Relaxed structures from a DFT study of these cases:
- an O vacancy with added NH near the interface of amorphous Al2O3 on amorphous InGaZn4O7
- an O vacancy near the interface of amorphous Al2O3 on amorphous InGaZn4O7

They can include metastable forms and reference structures, such as a clean host or a free molecule. Learned potentials proposed many of the starting structures, and made any amorphous part.

A periodic cell (Al52Ga11HIn11NO154Zn44, charge -2), relaxed in r2SCAN:
274
Lattice="11 0 0 0 11 0 0 0 25.5228" pbc="T T T"
Al 3.613 1.359 0.035
Zn 3.544 4.397 0.046
Zn 0.546 1.334 0.194
O 5.496 3.88 0.182
O 8.557 7.756 0.179
Al 10.674 4.583 0.347
Zn 2.236 6.97 0.381
Zn 5.076 8.637 0.377
Ga 6.646 0.506 0.513
Zn 10.511 7.906 0.464
O 7.01 9.737 0.578
In 7.558 5.817 0.675
O 3.198 8.845 0.795
O 2.976 5.601 1.445
O 5.991 7.199 1.433
Zn 8.615 2.302 1.456
O 3.93 1.872 1.7
O 10.422 1.549 1.833
O 6.862 1.361 2.129
O 7.746 3.978 2.075
O 10.842 4.466 2.137
O 0.854 7.595 2.108
In 7.737 8.448 2.115
In 5.681 3.189 2.284
Zn 4.448 6.512 2.394
Zn 1.338 5.698 2.593
O 8.664 6.587 2.565
Zn 2.35 8.893 2.636
Zn 10.731 10.879 2.8
O 9.53 9.359 2.93
O 1.667 10.675 2.983
Ga 3.031 0.944 3.05
Zn 0.325 2.77 3.164
O 4.845 4.87 3.335
Zn 10.462 7.681 3.561
O 3.772 7.898 3.627
O 6.929 9.577 3.636
In 8.928 4.811 3.654
O 2.149 2.426 3.805
O 4.386 10.976 3.812
Zn 6.285 0.617 3.857
O 5.489 2.51 4.375
Zn 5.261 8.92 4.446
O 1.937 5.449 4.45
Ga 8.626 10.009 4.58
O 10.184 3.34 4.7
In 3.405 3.829 4.699
O 10.26 0.15 4.777
Zn 5.716 5.729 4.854
O 0.883 8.336 4.872
O 9.948 6.256 5.033
Zn 2.576 7.294 5.086
O 7.654 0.425 5.345
O 7.548 5.005 5.286
Zn 0.933 10.267 5.319
O 6.327 7.37 5.567
Zn 4.275 0.485 5.7
O 8.915 8.595 5.716
In 0.366 4.797 5.76
Zn 9.429 1.573 5.898
Ga 8.097 6.847 5.928
O 4.644 4.636 6.114
O 2.424 0.208 6.152
In 6.446 3.211 6.189
O 5.071 9.743 6.188
O 1.848 3.577 6.643
In 10.692 7.89 6.652
O 3.257 7.722 6.829
Zn 6.64 10.79 6.913
O 5.384 1.439 7.009
Zn 1.564 1.645 7.008
O 8.202 2.444 7.136
Zn 5.36 8.162 7.277
O 0.573 6.121 7.442
O 0.731 9.509 7.38
Zn 2.799 9.577 7.418
O 10.727 1.49 7.535
O 8.788 6.923 7.72
Zn 4.7 5.091 8.012
O 6.267 4.009 8.206
Zn 2.366 6.749 8.212
O 6.734 9.567 8.399
Zn 9.748 2.847 8.539
Ga 1.995 3.818 8.53
O 5.623 6.737 8.531
Zn 4.267 1.163 8.583
Zn 0.057 10.857 8.589
O 2.57 2.079 8.809
Zn 7.026 2.331 8.807
Zn 7.3 5.565 8.934
O 3.848 10.275 8.893
Zn 10.278 5.686 8.999
O 3.121 5.118 9.105
In 8.294 8.473 9.224
O 8.825 4.426 9.33
O 0.423 3.963 9.444
O 9.526 10.102 9.594
O 2.297 7.741 9.794
O 5.732 1.339 9.911
O 8.619 1.971 10.043
Zn 5.675 10.204 10.083
O 1.161 10.942 10.188
O 10.431 7.095 10.304
O 7.541 6.988 10.437
Zn 5.524 7.242 10.406
In 2.844 9.576 10.681
Ga 8.583 0.3 10.787
In 2.158 1.661 10.918
Ga 8.432 3.605 11.106
Ga 1.102 7.223 11.074
O 6.619 3.868 11.243
O 4.758 8.806 11.233
Zn 10.762 9.793 11.248
O 7.251 10.191 11.245
O 3.708 3.137 11.319
Zn 3.466 5.047 11.349
Ga 5.43 2.436 11.39
Zn 0.384 4.38 11.466
O 3.501 0.293 11.735
Zn 8.983 6.876 11.834
O 9.566 4.846 11.901
O 4.948 6.118 11.908
O 1.693 5.733 12.033
O 1.22 8.8 12.006
O 9.843 0.251 12.126
O 0.711 2.58 12.105
O 9.39 8.665 12.563
O 8.526 2.492 12.796
Zn 6.428 5.247 12.814
O 5.716 1.499 13.018
Ga 10.23 1.784 12.971
Zn 4.652 7.761 13.015
Zn 7.689 9.509 13.021
Al 4.147 0.574 13.336
O 8.051 6.303 13.574
Zn 10.955 8.746 13.69
Zn 9.431 4.935 13.898
O 2.934 7.536 13.873
O 3.185 1.771 14.096
Ga 7.198 2.518 14.124
Zn 1.641 2.923 14.075
Zn 4.443 3.287 14.12
Al 1.848 6.003 14.093
O 6.27 8.278 14.091
O 2.942 4.546 14.247
N 6.214 4.073 14.305
O 0.373 4.537 14.295
O 4.19 10.034 14.255
O 0.339 7.043 14.397
O 10.987 1.683 14.596
O 7.184 10.543 14.617
O 1.209 9.945 14.651
Al 2.744 9.023 14.821
H 9.114 3.818 15.015
Al 7.563 7.332 14.952
Al 5.694 9.733 15.23
Al 0.341 0.233 15.521
O 7.791 1.837 15.794
Al 10.761 3.891 15.899
O 8.857 8.085 15.863
Al 8.078 0.134 15.974
Al 5.961 4.78 16.033
O 9.745 10.56 15.966
O 4.443 5.727 16.128
O 1.936 6.048 16.123
Al 0.313 6.758 16.131
O 4.558 3.24 16.221
Al 3.047 4.447 16.158
O 1.544 3.324 16.255
O 6.949 6.363 16.276
O 5.314 0.178 16.534
O 3.093 8.662 16.486
O 10.122 5.563 16.622
O 6.102 8.836 16.708
Al 9.746 9.071 16.947
O 0.962 0.614 17.038
Al 4.859 1.786 17.132
O 7.383 4.163 17.06
O 0.33 8.285 17.07
O 9.941 3 17.182
Al 1.646 2.091 17.511
Al 8.051 2.579 17.453
Al 8.535 5.436 17.497
Al 3.492 6.446 17.464
O 7.705 10.867 17.717
Al 6.414 7.451 17.808
Al 1.934 8.756 17.769
Al 6.016 10.199 17.938
O 3.296 1.57 17.972
O 3.113 4.72 18.002
O 6.205 2.28 18.236
O 5.002 6.624 18.518
O 7.765 6.61 18.62
O 2.431 7.3 18.61
O 9.543 9.459 18.688
O 2.152 10.08 18.875
O 8.876 1.865 18.961
O 1.129 2.955 18.967
Al 10.241 3.121 19.025
O 9.174 4.586 19.087
O 6.076 8.84 19.133
Al 8.924 0.121 19.198
O 5.033 0.087 19.305
Al 3.281 0.37 19.255
Al 2.522 4.182 19.534
Al 5.759 3.089 19.709
O 3.962 3.094 20.15
O 6.452 4.678 20.086
O 1.14 5.341 20.065
Al 8.196 5.622 20.14
Al 5.201 5.925 20.112
Al 10.017 8.501 20.071
O 0.735 8.419 20.234
O 10.683 0.265 20.316
Al 2.023 7.006 20.323
O 9.377 6.979 20.485
Al 1.169 10.163 20.457
Al 5.073 8.635 20.572
O 7.775 10.86 20.565
O 3.575 5.576 20.664
Al 6.092 0.316 20.765
O 2.459 0.423 20.834
O 10.5 3.066 20.922
O 3.341 8.341 20.994
O 5.933 2.029 21.141
O 5.862 7.149 21.231
Al 0.53 4.407 21.401
Al 10.732 1.476 21.659
O 9.496 9.188 21.651
O 5.339 9.992 21.666
Al 4.322 2.6 21.858
O 2.136 3.804 22.039
O 8.35 5.558 22.033
O 1.837 6.659 22.151
Al 9.026 7.307 22.194
Al 8.414 10.516 22.234
O 0.96 10.069 22.42
Al 3.266 5.335 22.508
Al 2.35 0.327 22.614
O 9.238 1.161 22.55
O 3.975 1.148 22.81
O 4.705 4.065 22.834
Al 2.984 8.069 22.758
O 1.06 1.635 22.936
O 10.765 4.834 22.967
O 7.636 7.926 23.038
O 6.862 0.307 23.081
Al 5.973 7.213 23.102
O 4.208 6.816 23.192
Al 8.938 4.594 23.344
O 10.431 7.502 23.293
O 7.538 3.381 23.417
Al 10.618 9.312 23.398
Al 5.093 10.573 23.388
O 3.278 9.84 23.501
Al 7.904 1.666 23.583
Al 0.814 6.367 23.662
Al 1.626 3.275 23.758
O 8.979 9.955 23.908
Al 6.025 4.213 24.019
O 2.265 5.096 24.1
O 5.754 8.863 24.106
O 6.527 5.872 24.236
O 1.939 7.869 24.241
Al 7.704 8.901 24.558
O 3 2.746 24.759
Al 2.12 9.569 25.012
O 5.044 0.413 25.107
O 0.38 3.164 25.103
O 9.064 4.739 25.132
O 0.296 9.533 25.123
O 8.03 1.493 25.31
O 0.335 6.151 25.437
O 2.169 0.329 25.468

A periodic cell (Al52Ga11HIn11NO154Zn44, charge -2), relaxed in r2SCAN:
274
Lattice="11 0 0 0 11 0 0 0 25.5228" pbc="T T T"
Al 3.613 1.347 0.029
Zn 3.549 4.384 0.06
Zn 0.547 1.325 0.235
O 5.494 3.87 0.151
O 8.554 7.745 0.165
Al 10.671 4.563 0.347
Zn 2.203 6.99 0.432
Zn 5.072 8.623 0.4
Ga 6.626 0.488 0.522
Zn 10.496 7.886 0.479
O 6.998 9.719 0.586
In 7.545 5.789 0.688
O 3.191 8.856 0.792
Zn 8.602 2.283 1.45
O 2.977 5.591 1.438
O 5.986 7.191 1.422
O 3.938 1.854 1.683
O 10.401 1.521 1.819
O 7.719 3.957 2.049
O 6.854 1.35 2.122
O 10.845 4.446 2.125
O 0.872 7.581 2.074
In 7.736 8.426 2.142
In 5.667 3.175 2.298
Zn 4.454 6.491 2.403
O 8.65 6.548 2.521
Zn 1.346 5.652 2.611
Zn 2.358 8.887 2.667
Zn 10.716 10.874 2.822
O 9.54 9.32 2.978
O 1.67 10.672 2.991
Ga 3.044 0.941 3.054
Zn 0.317 2.75 3.174
O 4.852 4.851 3.343
Zn 10.514 7.663 3.543
In 8.921 4.786 3.634
O 3.793 7.892 3.624
O 6.961 9.568 3.674
Zn 6.339 0.591 3.849
O 2.149 2.419 3.789
O 4.417 10.95 3.776
O 5.451 2.459 4.42
Zn 5.234 8.982 4.44
O 1.922 5.456 4.472
Ga 8.664 9.995 4.642
O 10.163 3.325 4.696
In 3.392 3.832 4.727
O 10.294 0.142 4.801
Zn 5.734 5.764 4.837
O 0.962 8.39 4.822
O 9.929 6.334 5.014
Zn 2.615 7.263 5.091
O 7.552 5.006 5.269
Zn 1.046 10.339 5.252
O 7.68 0.433 5.361
Zn 4.361 0.641 5.634
O 6.373 7.403 5.556
In 0.335 4.802 5.788
Zn 9.447 1.609 5.878
Ga 8.149 6.852 5.907
O 8.923 8.667 5.907
O 2.511 0.305 6.124
O 4.673 4.673 6.109
In 6.469 3.257 6.184
O 5.022 9.794 6.213
In 10.81 7.981 6.591
O 1.898 3.591 6.654
O 3.306 7.717 6.831
Zn 6.644 10.807 6.91
Zn 1.545 1.672 6.979
O 5.445 1.475 7.07
O 8.219 2.474 7.145
Zn 5.382 8.141 7.211
Zn 2.967 9.648 7.307
O 0.598 6.202 7.448
O 0.871 9.557 7.393
O 10.741 1.5 7.572
O 8.701 6.8 7.738
Zn 4.696 5.123 7.985
O 6.258 4.03 8.238
Zn 2.374 6.811 8.225
O 6.753 9.623 8.429
Zn 9.72 2.892 8.504
Ga 2.002 3.842 8.517
O 5.607 6.767 8.533
Zn 4.248 1.196 8.561
Zn 0.084 10.85 8.585
Zn 7.004 2.323 8.772
Zn 7.314 5.607 8.842
O 2.594 2.132 8.922
Zn 10.26 5.723 8.92
O 3.881 10.312 8.922
In 8.352 8.475 9.052
O 3.14 5.123 9.154
O 0.429 4.01 9.426
O 8.817 4.466 9.369
O 9.532 10.106 9.638
O 5.692 1.391 9.945
O 2.407 7.701 9.884
O 8.594 2.024 10.056
Zn 5.714 10.243 10.068
O 1.17 10.954 10.23
O 10.458 7.122 10.271
O 7.533 7.105 10.415
Zn 5.531 7.318 10.369
In 2.855 9.613 10.653
Ga 8.582 0.341 10.764
In 2.138 1.696 10.966
Ga 8.444 3.658 11.098
Ga 1.104 7.237 11.06
Zn 3.463 5.114 11.185
O 6.622 3.883 11.327
O 4.778 8.87 11.254
Zn 10.787 9.889 11.3
Ga 5.419 2.47 11.386
Zn 0.402 4.398 11.365
O 7.174 10.409 11.372
O 3.729 3.202 11.608
Zn 8.971 6.949 11.709
O 3.458 0.313 11.822
O 9.604 4.927 11.857
O 4.914 6.176 11.908
O 1.208 8.797 12.038
O 9.808 0.326 12.135
O 1.706 5.758 12.085
O 0.708 2.646 12.158
Zn 6.376 5.282 12.725
O 9.402 8.633 12.655
O 8.486 2.564 12.873
Ga 10.188 1.871 13.04
Zn 4.741 7.871 12.964
Zn 7.76 9.594 13.008
O 5.576 1.653 13.174
Al 4.059 0.546 13.428
O 8.018 6.263 13.609
Zn 0.026 8.626 13.67
Zn 9.726 5.36 13.77
O 3.03 7.545 13.893
Zn 4.275 3.239 13.976
Al 2.021 6.085 14.012
Ga 7.133 2.363 14.123
Zn 1.507 2.755 14.14
O 6.341 8.349 14.107
O 2.756 4.454 14.244
O 3.1 1.661 14.292
O 0.258 6.731 14.259
O 4.222 10.007 14.344
O 10.632 3.864 14.423
N 6.433 4.132 14.386
H 7.352 4.592 14.415
O 0.116 1.307 14.464
O 7.224 10.664 14.611
O 1.249 9.67 14.822
Al 2.86 8.941 14.943
Al 7.571 7.333 14.968
Al 5.791 9.781 15.245
Al 0.37 0.03 15.556
O 7.838 1.881 15.809
O 9.018 7.862 15.863
Al 8.139 0.176 16.002
O 4.358 5.701 16.041
O 1.851 6.017 16.019
O 9.729 10.434 15.982
O 4.587 3.239 16.087
Al 10.788 3.835 16.139
Al 2.989 4.431 16.141
Al 5.901 4.792 16.096
Al 0.228 6.732 16.074
O 1.511 3.275 16.282
O 6.832 6.399 16.253
O 5.328 0.178 16.551
O 10.128 5.475 16.649
O 3.181 8.443 16.593
O 6.321 8.91 16.703
Al 9.738 8.975 16.982
O 0.919 0.547 17.066
Al 4.833 1.799 17.078
O 7.401 4.188 17.055
O 0.346 8.219 17.073
O 9.867 2.921 17.26
Al 3.495 6.486 17.414
Al 1.625 2.012 17.536
Al 7.974 2.559 17.524
Al 8.563 5.402 17.578
O 7.73 10.977 17.743
Al 6.414 7.468 17.798
Al 1.934 8.674 17.837
O 3.295 1.546 17.94
O 3.087 4.709 17.946
Al 6.062 10.251 17.981
O 6.153 2.341 18.188
O 5.014 6.568 18.447
O 7.772 6.622 18.604
O 2.412 7.205 18.629
O 9.492 9.428 18.684
O 1.099 2.933 18.946
O 2.222 10.052 18.853
O 8.788 1.898 19.078
Al 10.198 3.085 19.11
O 9.174 4.59 19.13
O 5.98 8.826 19.087
Al 8.932 0.134 19.242
O 5.087 0.138 19.341
Al 3.331 0.364 19.266
Al 2.51 4.181 19.505
Al 5.736 3.086 19.712
O 3.939 3.084 20.111
O 6.443 4.681 20.056
O 1.123 5.301 20.064
Al 5.185 5.923 20.082
Al 10.006 8.501 20.08
Al 8.171 5.631 20.176
O 0.733 8.417 20.158
O 10.673 0.259 20.268
Al 2.018 6.963 20.339
Al 1.18 10.152 20.438
O 9.353 6.985 20.486
O 3.561 5.566 20.633
Al 5.039 8.631 20.574
O 7.757 10.804 20.563
O 2.447 0.422 20.808
Al 6.107 0.334 20.885
O 10.514 3.034 20.946
O 3.31 8.323 20.981
O 5.917 2.064 21.143
O 5.856 7.145 21.19
Al 0.55 4.374 21.423
Al 10.736 1.435 21.676
O 9.517 9.189 21.651
O 5.298 9.966 21.668
Al 4.272 2.616 21.851
O 2.166 3.767 22.028
O 8.347 5.554 22.036
O 1.825 6.639 22.142
Al 9.026 7.297 22.206
Al 8.404 10.48 22.238
O 0.941 10.07 22.374
O 9.227 1.128 22.53
Al 3.273 5.323 22.512
Al 2.344 0.316 22.607
O 3.968 1.133 22.768
O 4.709 4.077 22.799
Al 2.972 8.056 22.761
O 1.064 1.622 22.92
O 6.83 0.317 22.983
O 10.763 4.822 22.955
O 7.624 7.948 23.005
Al 5.971 7.209 23.093
O 4.208 6.812 23.152
Al 8.936 4.58 23.349
O 10.437 7.493 23.278
O 7.537 3.371 23.385
Al 10.613 9.305 23.4
Al 5.063 10.54 23.398
O 3.256 9.826 23.481
Al 7.888 1.655 23.561
Al 0.818 6.352 23.676
Al 1.639 3.259 23.77
O 8.957 9.945 23.904
Al 6.024 4.21 24.004
O 2.264 5.078 24.079
O 5.742 8.853 24.104
O 6.534 5.869 24.2
O 1.944 7.848 24.24
Al 7.695 8.882 24.573
O 3.031 2.736 24.73
Al 2.113 9.559 25.02
O 5.038 0.398 25.076
O 0.391 3.15 25.094
O 9.063 4.718 25.121
O 0.292 9.517 25.1
O 7.993 1.467 25.28
O 2.164 0.329 25.425
O 0.325 6.133 25.424

A periodic cell (Al52Ga11HIn11NO154Zn44), relaxed in r2SCAN:
274
Lattice="11 0 0 0 11 0 0 0 25.5228" pbc="T T T"
Al 3.62 1.355 0.046
Zn 3.559 4.392 0.053
Zn 0.548 1.326 0.2
O 5.51 3.886 0.178
O 8.558 7.752 0.182
Al 10.677 4.576 0.355
Zn 2.247 6.968 0.384
Zn 10.513 7.901 0.444
Zn 5.085 8.639 0.393
Ga 6.646 0.501 0.519
O 7.004 9.731 0.591
In 7.558 5.816 0.673
O 3.205 8.844 0.8
Zn 8.615 2.309 1.429
O 2.986 5.598 1.446
O 6.006 7.198 1.44
O 3.947 1.874 1.705
O 10.418 1.552 1.832
O 6.874 1.367 2.126
O 7.75 3.984 2.067
O 10.841 4.466 2.145
O 0.867 7.599 2.088
In 7.742 8.449 2.129
In 5.692 3.19 2.278
Zn 4.458 6.512 2.388
Zn 1.343 5.695 2.577
O 8.692 6.597 2.571
Zn 2.353 8.892 2.635
Zn 10.71 10.89 2.794
Ga 3.042 0.946 3.045
O 9.535 9.357 2.96
O 1.663 10.674 3.033
Zn 0.325 2.769 3.166
O 4.861 4.869 3.326
Zn 10.472 7.668 3.518
In 8.932 4.811 3.643
O 3.788 7.902 3.62
O 6.949 9.585 3.659
Zn 6.312 0.615 3.846
O 2.152 2.424 3.798
O 4.401 10.97 3.798
O 5.479 2.5 4.383
O 1.941 5.457 4.439
Zn 5.253 8.955 4.43
Ga 8.647 10.014 4.61
O 10.187 3.357 4.704
In 3.415 3.835 4.667
O 10.28 0.162 4.791
Zn 5.731 5.742 4.837
O 0.92 8.365 4.83
O 9.943 6.301 5.038
Zn 2.6 7.286 5.068
Zn 1.021 10.312 5.194
O 7.556 5.005 5.278
O 7.67 0.443 5.353
O 6.353 7.382 5.55
Zn 4.306 0.541 5.668
In 0.367 4.82 5.737
O 8.913 8.639 5.813
Zn 9.431 1.579 5.91
Ga 8.121 6.854 5.915
O 2.452 0.241 6.141
O 4.639 4.652 6.092
In 6.453 3.228 6.178
O 5.053 9.762 6.194
O 1.829 3.57 6.617
In 10.754 7.945 6.584
O 3.266 7.718 6.817
Zn 6.641 10.802 6.901
O 5.398 1.456 7.019
Zn 1.526 1.638 6.984
O 8.207 2.471 7.15
Zn 5.365 8.151 7.22
O 0.577 6.162 7.412
O 0.795 9.497 7.427
Zn 2.855 9.602 7.359
O 10.716 1.488 7.573
O 8.735 6.865 7.734
Zn 4.681 5.11 7.972
O 6.251 4.033 8.197
Zn 2.339 6.811 8.211
O 6.772 9.596 8.399
Zn 4.235 1.168 8.543
Zn 9.707 2.859 8.549
Ga 1.966 3.818 8.476
O 5.597 6.753 8.503
Zn 0.062 10.839 8.589
O 2.561 2.105 8.836
Zn 7.003 2.358 8.807
Zn 7.297 5.608 8.855
Zn 10.229 5.715 8.9
O 3.86 10.28 8.893
O 3.087 5.124 9.073
In 8.36 8.505 9.15
O 0.389 4.004 9.379
O 8.791 4.461 9.379
O 9.557 10.13 9.678
O 5.702 1.324 9.89
O 2.372 7.718 9.859
Zn 5.723 10.223 10.043
O 8.581 2.019 10.075
O 10.433 7.152 10.197
O 1.196 10.977 10.204
Zn 5.507 7.322 10.334
O 7.512 7.067 10.404
In 2.867 9.61 10.664
Ga 8.578 0.349 10.816
In 2.149 1.71 10.943
Ga 1.063 7.263 11.036
Ga 8.403 3.668 11.135
Zn 3.349 5.087 11.121
O 6.558 3.818 11.217
O 4.785 8.867 11.243
Zn 0.355 4.4 11.336
O 7.236 10.258 11.295
Ga 5.378 2.37 11.364
O 3.7 3.174 11.395
Zn 10.856 10.037 11.351
Zn 8.992 6.923 11.654
O 3.47 0.318 11.802
O 4.795 6.186 11.796
O 9.563 4.987 11.868
O 1.647 5.763 12.034
O 1.163 8.812 12.023
O 0.694 2.662 12.098
O 9.77 0.345 12.216
Zn 5.94 5.017 12.649
O 8.496 2.616 12.834
O 9.315 8.476 12.76
Zn 4.753 7.848 12.961
Zn 7.724 9.546 13.018
O 5.7 1.521 13.052
Ga 10.21 1.947 13.102
Al 4.152 0.547 13.39
Zn 10.988 8.607 13.673
Zn 9.86 5.345 13.785
O 3.032 7.539 13.867
O 8.084 6.115 13.95
Ga 7.131 2.494 14.091
Zn 1.598 2.728 14.133
H 7.511 5.319 14.133
Al 2.033 6.086 14.057
O 6.327 8.276 14.126
O 3.25 1.725 14.241
Zn 4.389 3.294 14.156
O 2.739 4.448 14.243
N 6.221 4.143 14.296
O 0.264 6.708 14.265
O 4.234 10.001 14.323
O 0.276 1.238 14.364
O 10.587 3.722 14.394
O 7.23 10.576 14.623
O 1.242 9.618 14.804
Al 2.868 8.932 14.929
Al 7.554 7.399 15.125
Al 5.775 9.762 15.269
Al 0.403 0.009 15.531
O 7.826 1.883 15.742
O 9.048 7.869 15.943
Al 8.148 0.181 15.964
O 1.839 6.025 16.019
O 9.751 10.453 15.956
Al 10.775 3.789 16.122
Al 5.9 4.79 16.077
O 4.351 5.714 16.056
Al 0.209 6.735 16.102
O 4.568 3.26 16.222
Al 2.971 4.446 16.18
O 1.509 3.265 16.279
O 6.836 6.383 16.345
O 5.331 0.158 16.563
O 10.112 5.435 16.602
O 3.205 8.462 16.583
O 6.365 8.881 16.707
O 0.959 0.528 17.035
O 7.408 4.153 17.003
Al 9.776 9.023 17.008
Al 4.843 1.781 17.13
O 0.365 8.229 17.088
O 9.873 2.861 17.246
Al 1.627 2.001 17.543
Al 7.981 2.531 17.51
Al 8.527 5.404 17.549
Al 3.518 6.489 17.453
O 7.757 0 17.719
Al 1.959 8.692 17.829
Al 6.422 7.467 17.862
O 3.293 1.539 17.967
O 3.061 4.741 17.971
Al 6.095 10.251 17.983
O 6.184 2.318 18.214
O 5.017 6.576 18.495
O 7.785 6.614 18.638
O 2.428 7.232 18.641
O 9.508 9.451 18.707
O 1.097 2.931 18.948
O 2.221 10.055 18.869
O 8.792 1.906 19.096
Al 10.201 3.083 19.108
O 9.181 4.586 19.097
O 6.002 8.838 19.103
O 5.097 0.136 19.337
Al 8.95 0.15 19.258
Al 3.337 0.356 19.281
Al 2.511 4.181 19.522
Al 5.758 3.087 19.726
O 3.955 3.097 20.125
O 6.461 4.68 20.078
O 1.133 5.309 20.078
Al 5.197 5.916 20.12
Al 10.017 8.5 20.092
Al 8.203 5.621 20.175
O 0.74 8.421 20.188
O 10.685 0.27 20.287
Al 2.02 6.975 20.348
Al 1.187 10.156 20.449
O 9.384 6.976 20.504
Al 5.045 8.637 20.587
O 7.765 10.81 20.571
O 3.569 5.572 20.662
O 2.458 0.428 20.823
Al 6.112 0.337 20.868
O 10.517 3.048 20.957
O 3.317 8.336 20.999
O 5.924 2.061 21.161
O 5.858 7.155 21.216
Al 0.552 4.387 21.434
Al 10.742 1.449 21.685
O 9.521 9.189 21.666
O 5.304 9.983 21.676
Al 4.286 2.621 21.861
O 8.357 5.553 22.047
O 2.165 3.777 22.052
O 1.828 6.646 22.159
Al 9.032 7.298 22.216
Al 8.41 10.489 22.245
O 0.955 10.074 22.392
O 9.235 1.136 22.541
Al 3.276 5.334 22.524
Al 2.353 0.324 22.611
O 3.972 1.148 22.796
O 4.711 4.08 22.828
Al 2.974 8.069 22.77
O 6.841 0.317 23.019
O 1.066 1.623 22.952
O 10.774 4.826 22.981
O 7.633 7.94 23.025
Al 5.973 7.218 23.104
O 4.208 6.824 23.184
O 10.433 7.501 23.31
O 7.545 3.379 23.41
Al 8.946 4.581 23.356
Al 10.618 9.317 23.399
Al 5.073 10.563 23.402
O 3.263 9.845 23.508
Al 7.897 1.662 23.566
Al 0.815 6.359 23.678
Al 1.639 3.268 23.78
O 8.967 9.953 23.917
Al 6.034 4.216 24.014
O 2.272 5.092 24.105
O 5.753 8.866 24.111
O 6.533 5.878 24.227
O 1.935 7.869 24.248
Al 7.7 8.892 24.57
O 3.02 2.741 24.761
Al 2.121 9.572 25.029
O 5.048 0.412 25.101
O 0.39 3.158 25.115
O 9.066 4.728 25.14
O 0.297 9.546 25.115
O 8.02 1.478 25.29
O 0.339 6.142 25.445
O 2.176 0.326 25.509
